Relaxed structures: amorphous SiO2/HfO2 with an oxide layer of 75% Sm and 25% Dy

Each slab has the added oxide between SiO2 below and HfO2 above. Learned potentials melted, quenched and relaxed it. DFT then relaxed only its middle, for up to 12 steps.

A slab (Dy2Hf24O108Si24Sm6), relaxed in r2SCAN:
164
Lattice="10.5 0 0 0 10.5 0 0 0 30" pbc="T T F"
O 0.076 7.246 5.498
O 2.615 6.814 5.674
O 7.717 6.801 6.027
O 3.907 4.44 6.078
O 1.752 9.341 6.14
O 5.443 2.107 6.164
O 6.523 4.466 6.215
Si 1.427 7.761 6.249
O 3.986 0.092 6.324
O 5.176 6.732 6.316
Si 9.23 7.217 6.427
Si 3.738 6.014 6.506
O 6.92 10.473 6.51
Si 5.208 3.607 6.641
O 9.103 8.836 6.613
Si 5.449 0.635 6.844
Si 6.545 5.991 6.783
Si 2.524 10.424 7.071
O 1.488 1.186 7.297
Si 8.323 10.082 7.28
O 9.348 0.839 7.482
O 10.342 3.313 7.511
O 9.539 5.99 7.471
O 1.266 7.563 7.866
Si 0.108 1.765 7.992
O 3.376 6.123 8.091
O 5.057 3.62 8.258
Si 10.142 4.735 8.292
O 6.45 5.825 8.434
O 5.37 0.556 8.463
O 2.964 9.984 8.59
O 7.96 9.428 8.707
O 1.083 5.178 8.902
Si 2.001 6.512 8.862
Si 5.653 4.68 9.321
Si 4.172 0.146 9.469
O 0.555 1.688 9.517
O 9.249 4.328 9.603
O 3.676 1.573 10.118
O 6.681 3.695 10.062
O 7.131 0.991 10.191
O 2.344 7.189 10.243
Si 8.012 10.127 10.224
O 4.681 5.234 10.499
O 9.489 0.241 10.713
O 4.57 9.749 10.778
Si 6.888 2.386 10.96
Si 0.132 1.462 11.056
Si 9.269 3.949 11.194
O 7.763 9.068 11.398
O 0.075 3.038 11.536
Si 4.02 2.065 11.612
O 8.206 2.807 11.747
Si 2.147 7.269 11.845
O 5.601 2.139 11.901
O 3.35 3.481 11.99
Si 4.14 4.934 12.017
O 8.971 5.306 11.967
O 0.911 0.691 12.2
O 0.635 7.207 12.264
O 2.61 8.796 12.268
Si 3.907 9.746 12.289
O 3.126 6.11 12.459
Sm 10.047 9.145 12.467
O 3.5 0.847 12.591
O 5.349 4.782 13.068
Si 9.051 5.802 13.527
O 8.813 7.408 13.548
O 4.778 9.373 13.539
Sm 6.87 8.59 13.554
O 8.412 10.254 13.935
O 10.315 5.141 14.216
O 7.68 5.211 14.297
Sm 2.065 1.239 14.403
Si 6.043 5.382 14.444
O 0.359 10.122 14.535
O 5.52 6.9 14.602
Si 9.414 0.388 15.012
O 9.494 1.956 15.244
O 3.28 2.539 15.567
O 5.833 4.427 15.745
O 2.323 7.533 15.782
O 6.691 8.785 15.838
Sm 0.988 5.619 15.988
O 2.645 10.197 16.021
O 9.987 7.549 16.185
Dy 4.431 8.384 16.182
Hf 1.008 8.911 16.162
Sm 8.06 3.353 16.471
O 9.421 10.161 16.488
O 6.184 2.001 16.829
Hf 4.486 3.363 16.837
Hf 8.277 8.464 16.849
O 2.916 4.804 16.945
O 9.826 4.663 17.118
O 4.848 9.843 17.957
O 0.947 9.277 18.124
O 4.246 7.335 18.19
Sm 2.758 0.322 18.355
O 0.982 1.78 18.409
O 4.314 1.947 18.431
O 8.198 1.863 18.386
O 8.167 7.226 18.406
O 7.768 9.756 18.36
Hf 6.236 0.759 18.454
O 1.053 6.474 18.521
Dy 9.797 0.363 18.69
Hf 3.098 5.74 18.72
O 4.763 4.462 18.758
O 7.758 4.479 18.798
Hf 9.459 5.645 18.816
Hf 8.174 3.012 20.027
O 2.534 4.174 19.963
Hf 1.01 8.094 19.959
Hf 4.593 8.387 19.976
O 2.76 9.33 20.015
Hf 1.028 2.848 20.082
Hf 4.299 3.052 20.097
O 9.97 4.134 20.051
Hf 7.816 8.429 20.095
O 9.77 9.28 20.147
O 6.159 9.698 20.23
O 6.247 2.046 20.269
O 2.769 1.682 20.534
O 9.764 1.656 20.544
O 9.787 6.828 20.52
O 2.851 6.875 20.495
O 6.239 7.112 20.513
O 1.022 8.109 22.15
O 8.016 8.103 22.148
O 1.019 2.862 22.169
O 4.51 2.861 22.168
O 8.016 2.857 22.166
O 4.505 8.11 22.151
O 8.017 0.33 22.345
O 1.02 0.334 22.352
O 4.516 0.334 22.352
O 1.017 5.58 22.361
O 4.517 5.58 22.362
O 8.017 5.575 22.352
Hf 6.268 1.447 22.644
Hf 9.769 1.447 22.645
Hf 2.767 1.453 22.649
Hf 2.767 6.697 22.64
Hf 6.268 6.691 22.636
Hf 9.767 6.691 22.635
Hf 1.019 9.357 23.736
Hf 4.516 9.359 23.737
Hf 8.018 9.356 23.731
Hf 1.017 4.11 23.756
Hf 4.517 4.111 23.755
Hf 8.017 4.108 23.752
O 2.766 2.815 24.131
O 6.267 2.812 24.122
O 9.767 2.81 24.124
O 2.766 8.064 24.115
O 6.266 8.063 24.102
O 9.768 8.06 24.103
O 2.768 0.007 24.168
O 6.269 0.003 24.163
O 9.766 0 24.161
O 2.767 5.259 24.175
O 6.27 5.257 24.174
O 9.764 5.255 24.173

A slab (Dy2Hf24O108Si24Sm6), relaxed in r2SCAN:
164
Lattice="10.5 0 0 0 10.5 0 0 0 29" pbc="T T F"
O 3.287 2.171 5.136
O 3.533 9.895 5.08
O 1.272 0.677 5.169
O 3.229 7.18 5.43
O 9.991 2.781 5.523
O 2.45 4.68 5.647
Si 2.821 0.724 5.683
O 5.011 3.895 5.824
O 9.232 0.253 5.872
Si 0.002 1.269 5.93
O 7.404 2.807 5.98
Si 3.462 3.5 6.043
Si 3.416 8.642 6.111
Si 2.376 6.126 6.341
Si 8.826 3.444 6.451
O 8.62 5.064 6.55
O 0.836 6.633 6.503
Si 6.089 3.212 6.827
O 1.993 8.897 6.907
O 4.726 8.61 7.044
O 7.237 9.408 6.998
O 6.768 6.92 7.244
Si 8.752 9.887 7.172
O 3.221 0.674 7.289
O 9.786 8.64 7.344
Si 0.744 7.982 7.433
O 0.48 1.343 7.49
O 5.498 1.942 7.649
O 3.233 3.182 7.642
Si 7.53 5.58 7.666
Si 6.188 8.374 7.662
O 6.457 4.384 7.879
O 3.021 6.167 7.856
O 9.069 2.975 7.993
Si 3.953 1.817 8.191
O 8.807 0.345 8.491
Si 9.789 1.639 8.55
O 1.17 7.682 8.982
O 8.239 5.739 9.117
Si 2.611 6.952 9.253
O 6.18 8.476 9.255
O 3.851 1.382 9.713
O 3.724 7.947 9.913
O 10.021 1.857 10.135
O 2.132 5.847 10.363
Si 5.169 8.539 10.512
Si 7.89 5.254 10.638
O 3.6 3.605 10.771
O 7.57 1.1 10.912
O 8.374 3.72 10.902
O 6.268 5.239 10.899
O 5.339 10.026 11.117
Si 3.868 2.044 11.208
Si 8.77 2.173 11.156
Si 2.888 4.86 11.411
O 8.568 6.321 11.644
O 5.666 7.636 11.74
Si 6.333 0.606 11.862
O 5.343 1.91 11.924
Si 5.545 6.059 12.101
O 2.779 1.571 12.236
O 3.949 5.775 12.177
Sm 0.148 6.67 12.393
O 1.671 4.548 12.463
O 9.189 1.937 12.701
O 0.858 8.707 12.985
O 6.945 0.05 13.279
O 9.637 4.891 13.52
O 6.127 5.686 13.549
O 0.547 0.583 14.023
Si 1.935 4.622 14.109
O 9.089 7.592 14.11
Dy 9.078 9.839 14.126
Si 1.369 9.681 14.171
Hf 9.373 3.094 14.274
Hf 8.023 5.856 14.326
Dy 2.784 1.707 14.367
O 3.387 4.065 14.447
O 1.552 6.131 14.427
O 2.916 9.961 14.604
O 7.553 3.711 14.658
O 1 3.445 14.84
O 4.833 1.85 15.135
O 5.326 8.328 15.369
Sm 5.391 3.958 15.465
Sm 5.899 10.466 15.501
O 0.682 9.127 15.575
O 9.057 5.611 15.999
Sm 0.244 7.016 15.996
O 8.076 9.871 16.042
O 6.454 5.982 16.118
O 9.476 2.325 16.176
Si 5.761 7.375 16.536
O 2.029 1.342 16.57
Hf 0.861 2.829 16.916
Sm 2.621 9.641 17.047
O 1.591 4.643 17.446
O 4.655 10.421 17.532
O 4.373 4.47 17.634
O 4.511 7.263 17.642
O 6.872 7.918 17.645
O 1.785 7.487 17.669
O 9.569 7.774 17.942
O 9.703 0.532 17.964
Sm 8.177 5.748 18.033
Hf 8.471 2.283 18.053
O 6.96 3.63 18.12
O 9.714 3.956 18.063
Hf 8.263 9.49 18.121
O 7.072 0.827 18.191
Hf 2.981 5.9 18.199
O 1.218 2.428 19.023
O 1.484 9.597 19.138
Hf 5.376 0.388 19.316
Hf 5.408 4.164 19.33
Hf 0.46 7.796 19.424
Hf 5.605 7.692 19.492
Hf 0.338 0.662 19.564
Hf 0.438 4.347 19.575
O 6.554 5.909 19.566
O 6.81 9.32 19.65
O 1.571 5.987 19.721
O 4.657 2.288 19.809
O 4.104 5.81 19.91
O 9.545 5.846 19.936
O 4.237 9.243 19.933
O 9.25 2.216 19.958
O 9.527 9.361 19.95
O 0.135 0.571 21.585
O 5.384 0.581 21.571
O 0.137 4.073 21.588
O 5.385 4.078 21.572
O 0.137 7.575 21.588
O 5.386 7.58 21.568
O 2.857 0.575 21.767
O 8.109 0.584 21.778
O 2.859 4.078 21.77
O 8.111 4.081 21.776
O 2.857 7.578 21.765
O 8.113 7.583 21.777
Hf 3.975 9.328 22.05
Hf 3.976 2.328 22.053
Hf 9.227 2.331 22.072
Hf 3.975 5.83 22.052
Hf 9.228 5.831 22.073
Hf 9.227 9.334 22.071
Hf 1.395 0.574 23.165
Hf 6.636 0.583 23.16
Hf 1.397 4.075 23.167
Hf 6.637 4.082 23.159
Hf 1.395 7.576 23.167
Hf 6.637 7.583 23.157
O 0.105 2.325 23.541
O 5.346 2.334 23.528
O 0.1 5.823 23.545
O 5.345 5.835 23.526
O 0.1 9.331 23.544
O 5.345 9.332 23.524
O 2.547 2.324 23.584
O 7.787 2.334 23.595
O 2.543 5.829 23.584
O 7.785 5.833 23.589
O 2.544 9.323 23.585
O 7.785 9.334 23.59

A slab (Dy2Hf24O108Si24Sm6), relaxed in r2SCAN:
164
Lattice="10.5 0 0 0 10.5 0 0 0 29" pbc="T T F"
O 6.418 1.572 5.194
O 6.151 4.342 5.22
O 4.098 6.416 5.196
O 1.29 6.825 5.24
O 9.166 7.465 5.34
O 8.534 3.008 5.367
O 7.341 9.453 5.501
O 0.769 2.7 5.766
Si 6.956 3.012 5.764
O 10.021 4.987 5.829
Si 5.498 5.743 5.828
O 6.619 6.899 5.772
O 4.811 10.078 5.759
Si 2.75 7.057 5.934
Si 6.309 0.128 5.954
Si 10.364 6.546 5.97
Si 7.791 7.989 6.054
O 2.642 0.963 6.224
Si 9.867 3.431 6.175
O 2.774 8.665 6.165
Si 3.431 10.082 6.588
Si 2.055 2.389 6.722
O 3.116 3.634 6.743
O 5.06 5.32 7.334
O 2.64 6.227 7.328
O 6.863 2.955 7.397
O 6.517 0.387 7.539
O 10.346 6.828 7.581
O 9.66 3.035 7.75
Si 3.524 4.917 7.687
O 8.091 8.083 7.662
O 3.594 10.123 8.195
O 1.585 2.335 8.281
Si 6.589 1.735 8.424
Si 9.029 7.041 8.501
O 8.13 5.674 8.675
Si 0.247 2.932 8.954
O 1.13 9.754 9.144
O 5.179 1.838 9.215
O 3.509 4.531 9.225
O 7.713 1.657 9.543
Si 2.704 10.036 9.573
O 0.473 4.356 9.686
O 9.669 7.848 9.781
O 6.145 4.394 9.95
O 10.261 1.872 10.06
Si 10.47 9.251 10.141
Si 7.545 5.194 10.178
O 2.94 0.972 10.273
Si 4.6 4.457 10.404
O 9.132 10.127 10.356
Si 8.872 1.229 10.538
Si 4.425 1.544 10.626
O 2.987 8.956 10.8
O 8.654 4.206 10.852
O 4.184 3.067 11.22
Si 10.253 4.601 11.168
O 7.218 6.431 11.174
O 4.215 5.542 11.496
O 5.131 0.67 11.729
O 10.278 6.106 11.653
O 0.603 9.12 11.652
O 8.514 1.526 12.066
O 0.537 3.61 12.184
Sm 8.836 7.723 12.175
Si 2.181 9.037 12.265
Dy 2.783 4.129 12.785
Sm 5.567 6.408 13.098
O 2.074 7.698 13.205
O 2.783 10.188 13.232
O 5.306 8.512 13.338
O 8.711 9.646 13.379
Si 8.296 0.721 13.47
Hf 5.007 10.346 13.618
O 6.776 0.722 13.969
O 1.385 5.298 14.004
O 7.599 6.873 14.089
O 10.072 7.264 14.114
O 2.39 2.701 14.325
Dy 10.442 3.211 14.321
O 4.155 5.154 14.276
Si 1.161 6.865 14.27
O 9.295 1.326 14.593
O 9.056 4.752 14.714
Si 8.864 6.296 14.915
O 4.582 0.098 15.592
Sm 2.461 0.871 15.596
Sm 9.028 9.473 15.732
O 1.451 6.96 15.87
Sm 2.667 4.864 15.966
O 0.638 10.092 16.194
O 0.876 3.533 16.265
O 9.033 7.007 16.353
O 7.033 9.042 17.182
O 4.35 4.883 17.618
Sm 5.826 6.969 17.625
O 6.932 1.706 17.651
O 4.379 1.798 17.695
O 6.981 4.965 17.679
O 4.396 8.804 17.726
Hf 5.631 10.497 17.711
O 1.77 1.469 17.75
Hf 0.185 6.898 17.753
O 9.72 1.551 17.929
O 9.773 4.994 17.91
O 9.615 8.825 17.877
Hf 5.83 3.353 18.139
O 1.781 5.625 18.141
Hf 0.398 3.237 18.155
Hf 0.552 10.313 18.267
O 1.534 8.347 18.424
Hf 3.127 1.641 19.305
Hf 8.256 1.604 19.326
Hf 3.223 5.047 19.34
Hf 8.321 5.137 19.28
O 7.178 7.004 19.331
Hf 8.245 8.734 19.33
Hf 3.231 8.773 19.341
O 7.091 10.378 19.393
O 1.97 3.369 19.452
O 7.155 3.364 19.639
O 4.183 6.885 19.687
O 9.729 6.894 19.689
O 2.009 10.448 19.693
O 4.518 10.486 19.664
O 4.506 3.398 19.785
O 9.636 3.361 19.829
O 9.652 10.389 19.855
O 3.282 1.653 21.444
O 8.532 1.653 21.447
O 3.282 5.156 21.444
O 8.532 5.154 21.447
O 3.283 8.653 21.444
O 8.533 8.652 21.446
O 0.56 1.651 21.646
O 5.811 1.653 21.642
O 0.56 5.15 21.645
O 5.811 5.152 21.641
O 0.561 8.651 21.643
O 5.811 8.653 21.641
Hf 4.699 3.403 21.927
Hf 9.948 3.4 21.932
Hf 4.698 6.902 21.927
Hf 9.948 6.9 21.932
Hf 4.7 10.404 21.928
Hf 9.95 10.399 21.931
Hf 2.036 1.65 23.031
Hf 7.285 1.651 23.032
Hf 2.036 5.149 23.032
Hf 7.285 5.152 23.032
Hf 2.037 8.649 23.03
Hf 7.284 8.652 23.031
O 3.331 3.402 23.4
O 8.581 3.403 23.405
O 3.332 6.903 23.403
O 8.581 6.903 23.406
O 3.333 10.402 23.401
O 8.582 10.401 23.404
O 0.89 3.4 23.459
O 6.14 3.403 23.455
O 0.892 6.9 23.456
O 6.14 6.903 23.453
O 0.891 10.399 23.457
O 6.14 10.403 23.453

A slab (Dy2Hf24O108Si24Sm6), relaxed in r2SCAN:
164
Lattice="10.5 0 0 0 10.5 0 0 0 29" pbc="T T F"
O 5.259 4.156 5.239
O 2.559 4.74 5.17
O 4.433 6.752 5.184
O 10.474 4.151 5.507
Si 4.066 5.213 5.617
O 2.59 8.597 5.616
O 5.955 1.586 5.724
O 5.133 9.379 5.679
O 7.864 3.404 5.917
O 10.284 9.016 5.894
Si 4.122 8.143 6.023
Si 6.244 3.152 6.104
Si 1.242 4.993 6.121
O 0.971 6.608 6.153
O 7.634 10.082 6.181
Si 6.064 0.06 6.338
Si 1.165 8.214 6.324
Si 9.262 3.897 6.582
Si 8.955 9.348 6.82
O 3.843 5.244 7.216
O 9.126 5.378 7.223
O 8.441 7.936 7.394
O 5.896 3.523 7.65
O 4.256 7.725 7.621
O 1.379 4.453 7.673
O 5.434 0.229 7.838
O 9.848 2.943 7.796
O 1.408 8.662 7.857
O 6.817 6.023 7.997
O 9.446 10.3 8.034
Si 8.358 6.497 8.074
Si 3.867 6.323 8.41
Si 6.134 4.733 8.711
Si 0.545 3.571 8.77
O 8.043 1.895 8.997
O 3.952 1.52 9.127
O 2.568 6.648 9.241
Si 8.478 0.316 9.253
Si 1.629 7.973 9.335
O 1.386 2.364 9.382
Si 5.43 0.502 9.46
O 4.844 5.456 9.454
O 7.022 10.192 9.56
O 8.641 6.327 9.653
O 6.897 4.135 10.048
O 0.102 4.548 9.965
O 0.321 7.33 9.983
Si 2.828 2.064 10.067
Si 7.324 2.552 10.27
O 2.24 8.956 10.441
O 5.902 1.827 10.492
Si 10.027 6.009 10.475
O 4.626 9.974 10.47
O 9.428 0.257 10.582
O 3.074 3.289 11.109
O 2.407 0.918 11.192
Si 3.205 9.983 11.206
O 8.304 2.4 11.531
Dy 4.903 4.13 11.925
Si 8.863 0.901 11.981
O 9.778 5.823 12.013
O 6.311 7.947 12.253
O 7.595 0.011 12.432
Sm 1.237 2.633 12.622
O 3.761 5.809 12.67
Sm 7.739 6.132 12.849
O 3.401 9.755 12.806
O 10.01 1.218 13.029
Si 7.194 9.069 13.027
O 6.844 3.982 13.148
O 8.603 8.271 13.34
O 4.018 3.696 13.949
O 1.525 4.481 13.937
Si 3.058 5.074 13.986
Sm 4.587 7.805 14.043
O 1.806 1.156 14.172
Si 2.938 0.01 14.273
O 6.394 9.249 14.429
Si 7.417 3.189 14.494
O 6.724 1.737 14.647
O 6.152 6.405 14.641
O 9.015 3.239 14.784
O 4.252 0.717 14.869
O 8.682 6.012 14.908
O 2.501 9.156 15.013
O 3.154 6.25 15.079
Hf 9.128 8.077 15.283
O 9.046 10.017 15.543
Hf 4.763 2.511 15.62
O 0.408 7.421 15.567
Sm 10.305 1.336 15.664
Dy 0.041 5.041 15.731
O 6.545 3.88 15.77
Sm 6.897 0.023 16.193
Hf 7.001 5.812 16.281
O 3.189 3.156 16.516
Hf 2.253 7.692 16.453
O 4.296 8.202 16.688
O 7.836 7.705 16.849
O 0.327 3.178 16.866
O 1.627 5.86 17.211
O 5.382 1.502 17.271
O 1.618 0.852 17.515
O 8.633 1.357 17.467
O 8.867 5.428 17.547
O 5.5 6.093 17.606
Hf 2.043 2.818 18.081
O 1.719 8.545 18.156
O 6.395 9.674 18.373
Hf 5.083 8.044 18.468
Sm 9.018 3.422 18.678
O 9.332 9.012 18.674
Hf 8.72 7.144 18.757
O 6.795 3.981 18.979
O 3.376 4.224 19.001
Hf 5.228 0.726 19.085
O 3.913 9.608 19.139
Hf 1.965 10.265 19.102
Hf 8.732 0.272 19.152
O 0.758 4.03 19.183
Hf 1.772 5.737 19.17
Hf 5.213 4.985 19.254
O 3.298 1.532 19.52
O 10.42 1.281 19.627
O 0.002 6.715 19.65
O 3.71 6.799 19.581
O 6.872 7.034 19.6
O 7.061 1.387 19.723
O 1.755 0.252 21.285
O 5.253 0.252 21.285
O 8.756 0.252 21.286
O 1.753 5.503 21.284
O 5.255 5.503 21.284
O 8.756 5.503 21.283
O 1.754 2.777 21.477
O 5.255 2.778 21.48
O 8.752 2.778 21.477
O 1.754 8.029 21.476
O 5.254 8.029 21.479
O 8.754 8.028 21.477
Hf 0.003 1.663 21.767
Hf 3.504 1.663 21.768
Hf 7.003 1.663 21.768
Hf 0.003 6.913 21.766
Hf 3.503 6.914 21.766
Hf 7.003 6.914 21.767
Hf 1.754 4.249 22.867
Hf 5.255 4.249 22.867
Hf 8.754 4.25 22.867
Hf 1.754 9.499 22.868
Hf 5.255 9.499 22.869
Hf 8.755 9.499 22.869
O 0.005 0.293 23.242
O 3.504 0.293 23.243
O 7.004 0.292 23.242
O 0.003 5.543 23.24
O 3.503 5.543 23.24
O 7.006 5.543 23.24
O 0.003 3.102 23.29
O 3.504 3.102 23.293
O 7.003 3.101 23.295
O 0.004 8.351 23.292
O 3.503 8.351 23.292
O 7.005 8.351 23.294

A slab (Dy2Hf24O108Si24Sm6), relaxed in r2SCAN:
164
Lattice="10.5 0 0 0 10.5 0 0 0 29" pbc="T T F"
O 8.712 0.802 5.199
O 0.924 1.578 5.314
O 3.571 0.845 5.366
O 9.361 3.34 5.441
O 3.072 6.178 5.355
O 2.744 3.464 5.455
O 8.337 8.736 5.641
O 6.132 10.405 5.597
Si 9.87 1.815 5.779
O 0.664 5.128 5.762
O 4.128 8.732 5.825
Si 2.43 1.911 5.883
O 8.807 6.131 5.851
Si 7.721 10.218 5.943
Si 2.249 4.91 6.003
Si 4.583 10.281 6.124
Si 9.651 4.77 6.185
Si 3.612 7.319 6.411
Si 8.448 7.494 6.681
O 4.711 6.505 7.289
O 9.931 1.533 7.382
O 7.008 7.413 7.375
O 2.352 7.602 7.421
O 2.51 1.845 7.51
O 2.392 4.998 7.628
O 7.852 10.403 7.555
O 4.439 0.126 7.727
O 9.295 4.494 7.757
O 9.434 7.773 7.959
O 7.606 2.42 8.051
O 6.715 4.896 8.139
Si 6.062 6.389 8.15
Si 8.604 1.15 8.236
Si 3.667 1.329 8.529
Si 7.96 3.932 8.51
Si 2.115 6.365 8.46
O 4.771 2.489 8.905
O 0.705 6.496 9.217
Si 9.95 7.489 9.461
O 8.959 0.758 9.718
O 3.176 6.514 9.703
O 5.777 6.839 9.663
O 2.947 0.594 9.784
O 8.527 3.926 10.029
O 10.256 8.913 10.184
O 8.989 6.549 10.443
O 4.271 8.864 10.43
Si 4.415 7.231 10.491
Si 4.796 2.493 10.596
Si 9.806 10.389 10.796
Si 3.872 10.334 10.918
O 5.09 0.923 11.043
O 6.065 3.343 11.14
Si 9.035 5.042 11.07
O 3.421 3.035 11.231
O 0.433 0.884 11.331
Sm 1.36 2.765 11.896
O 10.407 4.718 11.864
O 8.698 10.034 11.933
O 4.599 6.75 11.998
O 7.892 4.801 12.293
O 3.04 10.264 12.289
Si 7.019 3.353 12.441
O 7.961 2.057 12.593
Si 8.005 0.454 13.059
O 6.57 10.489 13.514
Sm 5.782 6.009 13.656
O 6.201 3.701 13.809
Si 2.764 10.352 13.879
Dy 9.759 5.647 14.031
O 1.146 10.429 13.98
O 1.74 3.075 14.159
O 7.919 6.892 14.228
O 9.009 0.377 14.346
O 3.547 1.131 14.506
O 9.677 3.499 14.571
O 3.406 9.075 14.667
O 3.932 5.398 14.818
Si 10.418 0.002 15.04
Si 0.549 2.962 15.243
Dy 3.883 3.267 15.302
Sm 5.402 10.444 15.319
O 0.909 5.961 15.379
Sm 2.854 7.129 15.711
O 0.205 1.446 15.832
Sm 7.628 3.511 15.909
O 10.395 9.195 15.938
O 5.7 2.089 16.085
O 8.984 5.417 16.149
O 6.359 5.483 16.12
O 6.161 8.491 16.122
Hf 7.657 7.081 16.203
O 1.033 3.574 16.684
Hf 0.211 5.563 17.3
O 1.301 7.304 17.531
O 4.058 3.605 17.634
O 4.198 7.058 17.642
O 4.219 0.064 17.745
O 1.448 0.179 17.75
O 9.191 3.264 17.713
O 9.214 7.385 17.68
O 6.681 0.107 17.84
O 9.4 0.21 17.955
O 6.638 3.607 17.978
Hf 0.193 9.038 18.047
Hf 0.168 1.826 18.085
O 6.694 7.077 18.1
Hf 5.553 1.807 18.187
Hf 5.547 5.367 18.175
Hf 5.562 8.857 18.234
O 1.625 4.996 18.808
Hf 2.837 0.123 19.291
O 1.747 2.031 19.354
Hf 2.953 3.638 19.377
Hf 8.166 3.633 19.444
Sm 2.684 7.066 19.353
Hf 8.083 0.117 19.455
Hf 8.207 7.083 19.491
O 1.624 9.035 19.557
O 7.01 1.857 19.663
O 6.968 5.334 19.693
O 9.511 5.412 19.715
O 6.986 8.89 19.691
O 4.266 1.872 19.796
O 4.259 5.257 19.816
O 9.519 8.846 19.839
O 4.254 8.942 19.807
O 9.584 1.91 19.89
O 3.149 0.132 21.536
O 8.402 0.127 21.534
O 3.15 3.62 21.527
O 8.404 3.638 21.526
O 3.155 7.109 21.533
O 8.407 7.138 21.525
O 0.428 0.129 21.741
O 5.674 0.13 21.73
O 0.427 3.631 21.728
O 5.679 3.629 21.714
O 0.434 7.132 21.725
O 5.68 7.125 21.716
Hf 4.558 1.881 22.017
Hf 9.815 1.881 22.019
Hf 4.559 5.376 22.011
Hf 9.815 5.384 22.012
Hf 4.566 8.875 22.014
Hf 9.815 8.879 22.024
Hf 1.899 0.127 23.124
Hf 7.146 0.131 23.115
Hf 1.899 3.627 23.116
Hf 7.143 3.633 23.107
Hf 1.898 7.123 23.118
Hf 7.148 7.129 23.107
O 0.748 1.882 23.549
O 3.189 1.88 23.493
O 5.996 1.886 23.54
O 8.435 1.887 23.481
O 0.745 5.381 23.545
O 3.188 5.367 23.487
O 5.994 5.38 23.536
O 8.435 5.388 23.478
O 3.19 8.871 23.481
O 5.999 8.877 23.538
O 8.438 8.88 23.49
O 0.75 8.873 23.554

A slab (Dy2Hf24O108Si24Sm6), relaxed in r2SCAN:
164
Lattice="10.5 0 0 0 10.5 0 0 0 30" pbc="T T F"
O 4.519 5.859 5.477
O 6.736 7.377 5.616
O 4.384 8.617 5.579
O 4.951 3.143 5.812
O 5.227 0.574 6.014
O 8.844 5.83 5.955
Si 5.155 7.275 6
O 8.979 3.137 6.154
O 2.621 10.382 6.266
O 0.638 4.596 6.411
Si 4.517 4.554 6.468
Si 4.161 9.939 6.486
Si 8.043 7.101 6.551
O 9.036 8.365 6.613
O 8.569 0.456 6.66
O 1.422 2.11 6.721
Si 9.541 4.578 6.67
Si 5.426 1.963 6.829
Si 8.461 1.982 7.175
O 3.075 4.313 7.162
Si 1.598 0.597 7.302
Si 1.624 3.633 7.276
O 6.899 2.22 7.395
Si 9.264 9.726 7.45
O 0.322 10.137 7.494
O 5.689 4.797 7.575
O 5.017 7.252 7.627
O 7.51 6.721 8.049
O 4.37 9.854 8.125
O 4.508 1.939 8.183
O 9.303 4.631 8.304
Si 6.006 6.187 8.348
O 9.339 2.092 8.557
O 2.257 0.732 8.78
O 1.1 3.578 8.829
O 8.564 9.489 8.917
Si 3.866 0.668 8.966
Si 10.008 3.449 9.189
O 5.843 5.991 9.909
Si 8.6 9.375 10.511
O 3.992 0.901 10.579
O 9.979 3.338 10.789
O 10.075 8.797 10.968
O 8.432 0.43 11.06
O 7.479 8.454 11.114
Sm 7.028 6.386 11.688
O 1.767 2.138 11.799
Si 3.359 1.625 11.895
Si 0.296 2.824 12.079
O 7.052 2.35 12.437
O 4.397 2.785 12.379
Si 0.169 8.377 12.407
Si 8.147 1.147 12.451
O 8.89 5.495 12.461
O 0.639 6.83 12.549
O 1.422 9.368 12.687
O 9.651 1.835 12.876
O 3.387 0.526 13.101
Si 5.801 3.208 13.098
O 0.512 4.057 13.121
O 5.967 4.796 13.233
Si 10.269 5.594 13.236
O 7.601 0.004 13.532
O 9.569 8.737 13.559
O 7.097 7.713 13.729
Si 2.142 10.259 13.801
Si 8.055 8.969 14.071
O 1.278 0.743 14.725
O 5.808 2.581 14.681
O 10.26 5.831 14.831
O 2.773 9.231 14.933
O 3.937 6.726 15.085
Dy 6.127 6.407 15.176
Sm 10.078 2.265 15.305
O 7.505 4.494 15.585
Si 3.86 8.232 15.628
O 5.291 8.931 15.603
O 8.066 9.101 15.699
Sm 6.018 0.55 15.926
O 8.313 1.107 15.968
Si 6.227 3.586 15.965
O 5 4.569 16.242
Sm 9.145 5.592 16.671
O 10.243 3.703 17.007
Sm 2.087 10.365 16.978
O 0.167 0.951 17.074
O 3.867 1.294 17.099
O 6.524 2.541 17.142
Sm 3.138 5.484 17.055
O 3.293 8.059 17.147
Hf 9.163 10.107 17.099
O 7.097 6.784 17.205
O 0.143 8.684 17.189
O 2.52 3.839 18.51
O 4.606 6.049 18.742
O 8.728 0.959 18.797
Dy 0.07 2.498 18.82
O 1.82 6.507 18.844
O 8.651 8.944 18.783
O 5.588 0.812 18.926
Hf 3.769 2.229 18.95
O 9.222 6.422 18.87
O 1.955 1.236 18.984
Hf 7.175 7.548 18.997
O 5.463 8.611 19.045
O 1.963 9.123 19.022
Hf 7.087 2.249 19.101
Hf 0.228 7.909 19.082
Hf 3.592 7.861 19.278
O 8.432 3.7 19.4
O 5.518 3.445 19.471
O 0.289 4.047 20.403
Hf 1.948 5.115 20.423
Hf 5.091 5.112 20.47
Hf 9.127 5.217 20.492
O 7.086 6.165 20.602
O 0.058 9.241 20.587
Hf 5.461 10.175 20.566
Hf 8.836 10.333 20.556
Hf 1.876 10.492 20.56
O 7.207 9.132 20.836
O 3.661 9.242 20.792
O 0.091 1.232 20.943
O 3.704 1.253 20.856
O 3.511 3.997 20.885
O 0.205 6.565 20.947
O 7.186 1.306 20.969
O 3.581 6.592 20.954
O 5.388 0.148 22.617
O 8.883 0.148 22.617
O 1.896 0.151 22.615
O 1.893 5.407 22.591
O 5.386 5.402 22.595
O 8.884 5.403 22.591
O 1.893 2.677 22.8
O 5.388 2.675 22.811
O 8.889 2.674 22.806
O 1.895 7.934 22.789
O 5.398 7.932 22.792
O 8.893 7.932 22.79
Hf 0.141 1.562 23.098
Hf 3.64 1.559 23.103
Hf 7.138 1.561 23.104
Hf 0.143 6.817 23.069
Hf 3.644 6.814 23.07
Hf 7.143 6.814 23.073
Hf 1.892 4.155 24.18
Hf 5.388 4.155 24.187
Hf 8.89 4.155 24.182
Hf 1.896 9.393 24.193
Hf 5.395 9.393 24.196
Hf 8.893 9.393 24.195
O 0.14 5.447 24.541
O 3.638 5.447 24.548
O 7.138 5.447 24.549
O 0.142 0.188 24.568
O 3.642 0.187 24.577
O 7.138 0.189 24.578
O 0.142 3.007 24.616
O 3.637 3.005 24.623
O 7.14 3.007 24.621
O 0.145 8.245 24.607
O 3.646 8.243 24.607
O 7.147 8.244 24.612
